Relaxed structures from a DFT study of Mg on Zn's site next to Si on Ga's site in InGaZnO4 (P2/m); Ga and Zn ordered in rows

They can include metastable forms, forms that only their symmetry keeps from distorting, and reference structures, such as a clean host or a free molecule. Many lattices were held, and may come from another functional. Learned potentials proposed many of the starting structures, and made any amorphous part.

A supercell with the defect (23 Ga, 24 In, 1 Mg, 96 O, 1 Si and 23 Zn atoms, charge +1), relaxed in r2SCAN:
168
Lattice="-6.6269 -7.6318 8.5523 -6.6422 7.5823 -8.6074 -3.3892 -9.5682 -8.6349" pbc="T T T"
O -9.973 -1.866 -15.056
O -13.335 -5.796 -12.842
O -6.704 -5.776 -12.807
O -8.367 -2.88 -12.825
O -10.009 -5.778 -12.7
O -11.636 -2.911 -12.692
O -10.036 -0.091 -12.686
O -8.308 2.812 -12.604
In -11.677 -4.839 -11.688
In -8.358 -4.823 -11.708
In -10.012 -1.987 -11.596
In -6.687 -1.963 -11.634
In -8.332 0.894 -11.595
O -11.726 -6.771 -10.685
O -6.722 -3.888 -10.663
O -8.362 -6.727 -10.557
O -8.356 -1.037 -10.617
O -10.006 -3.899 -10.546
Zn -11.705 -6.731 -8.706
Zn -5.001 -6.724 -8.673
Zn -6.693 -3.875 -8.677
Ga -13.394 -9.579 -8.648
Ga -6.72 -9.59 -8.617
Ga -8.366 -6.739 -8.617
Ga -10.015 -3.885 -8.595
Zn -8.33 -1.02 -8.637
Ga -5.01 -1.022 -8.565
Ga -6.666 1.858 -8.552
O -13.618 -7.589 -8.537
O -6.729 -7.699 -8.421
O -8.399 -4.853 -8.394
O -10.055 -2.003 -8.41
O -6.707 3.751 -8.367
O -9.994 -7.649 -8.33
O -11.625 -4.808 -8.319
O -4.987 -4.797 -8.298
O -6.622 -1.947 -8.276
O -8.28 0.927 -8.27
O -13.38 -9.545 -6.56
O -6.735 -9.591 -6.465
O -8.387 -6.759 -6.474
O -10.047 -3.902 -6.455
O -3.336 -3.917 -6.503
O -11.695 -1.054 -6.466
O -9.972 -9.547 -6.38
O -11.647 -6.72 -6.415
O -4.911 -6.719 -6.413
O -13.293 -3.879 -6.4
O -5.025 -1.034 -6.437
O -6.684 1.849 -6.437
O -8.337 4.724 -6.433
O -15.045 -6.785 -6.31
O -6.593 -3.846 -6.331
O -8.265 -0.983 -6.346
O -9.916 1.888 -6.323
O -4.927 4.801 -6.303
Ga -14.98 -10.511 -6.213
Ga -8.349 -10.508 -6.183
Ga -10.005 -7.667 -6.17
Ga -11.656 -4.827 -6.162
Ga -8.292 0.911 -6.15
Zn -11.692 -10.51 -6.106
Zn -5.027 -10.49 -6.065
Zn -6.671 -7.657 -6.075
Zn -8.324 -4.816 -6.089
Ga -4.973 -4.816 -6.15
Zn -9.982 -1.963 -6.059
Ga -6.642 -1.955 -6.141
Zn -13.348 -7.652 -6.018
Ga -3.333 -7.63 -5.955
Zn -3.325 -1.97 -6.049
Zn -4.983 0.911 -6.049
Zn -6.632 3.792 -6.049
O -8.351 -10.493 -4.237
O -10.011 -7.661 -4.23
O -11.657 -4.827 -4.225
O -4.979 -4.822 -4.21
O -13.292 -1.977 -4.219
O -6.656 -1.945 -4.202
O -8.28 0.9 -4.21
O -9.993 -13.393 -4.128
O -11.647 -10.524 -4.12
O -13.283 -7.674 -4.057
O -6.639 -7.631 -4.095
O -8.304 -4.79 -4.105
O -9.958 -1.921 -4.081
O -3.311 -1.939 -4.069
O -11.606 0.918 -4.099
O -4.965 0.937 -4.068
In -8.349 -12.4 -3.188
In -9.926 1.851 -3.157
In -11.668 -12.45 -3.117
In -10.004 -9.571 -3.094
In -6.681 -9.557 -3.086
In -11.642 -6.721 -3.058
In -8.334 -6.707 -3.098
In -13.291 -3.867 -3.06
In -9.978 -3.854 -3.094
In -6.658 -3.849 -3.094
In -11.637 -0.996 -3.068
In -8.304 -0.995 -3.06
In -4.988 -0.985 -3.073
In -5.03 -6.696 -2.997
In -3.344 -3.835 -3.022
In -1.673 -0.973 -3.031
In -6.631 1.874 -3.049
In -3.328 1.885 -3.041
O -11.684 -14.374 -2.109
O -6.732 -11.495 -2.082
O -8.357 -8.622 -2.085
O -9.996 -5.765 -2.074
O -11.643 -2.916 -2.073
O -5.029 -2.902 -2.054
O -6.661 -0.048 -2.054
O -8.33 -14.321 -2.004
O -9.973 -11.508 -1.976
O -11.635 -8.642 -1.954
O -3.377 -5.746 -2.008
O -5.046 -8.62 -1.911
O -13.288 -5.769 -1.938
O -6.68 -5.736 -1.937
O -8.311 -2.895 -1.95
O -1.68 -2.86 -1.895
O -9.963 0.004 -1.944
O -3.333 -0.025 -1.925
Si -8.367 -14.343 -0.329
Mg -10.011 -17.142 -0.08
Zn -6.69 -11.507 -0.1
Zn -8.334 -8.619 -0.1
Zn -9.98 -5.755 -0.09
Zn -11.627 -2.895 -0.093
Zn -5.004 -2.874 -0.076
Zn -6.651 -0.02 -0.073
O -9.739 -15.152 0.034
Ga -9.995 -11.538 -0.04
Ga -5.041 -8.623 0.027
Ga -6.681 -5.745 0.01
Zn -3.348 -5.733 -0.032
Ga -8.328 -2.877 -0.008
Ga -1.681 -2.848 0.044
O -8.391 -12.724 0.068
O -10.019 -9.648 0.162
O -11.678 -6.763 0.179
O -5.067 -6.727 0.209
O -6.711 -3.857 0.213
O -8.379 -0.981 0.178
O -1.693 -0.953 0.219
O -6.65 -9.573 0.3
O -8.279 -6.687 0.299
O -9.926 -3.817 0.3
O -3.294 -3.785 0.34
O -11.59 -0.954 0.275
O -4.941 -0.941 0.324
O -8.345 -2.876 2.142
O -8.266 -8.581 2.241
O -6.697 -5.761 2.155
O -9.911 -5.71 2.239
O -4.928 -2.829 2.294
Ga -6.663 -9.564 2.446
Ga -8.305 -6.695 2.435
Ga -9.942 -3.823 2.435
Zn -4.991 -6.692 2.515
Zn -6.645 -3.816 2.512
Ga -3.305 -3.797 2.45
Zn -8.309 -12.465 2.597
O -8.315 -6.71 4.379
In -6.663 -5.756 5.472
O -6.66 -7.633 6.557
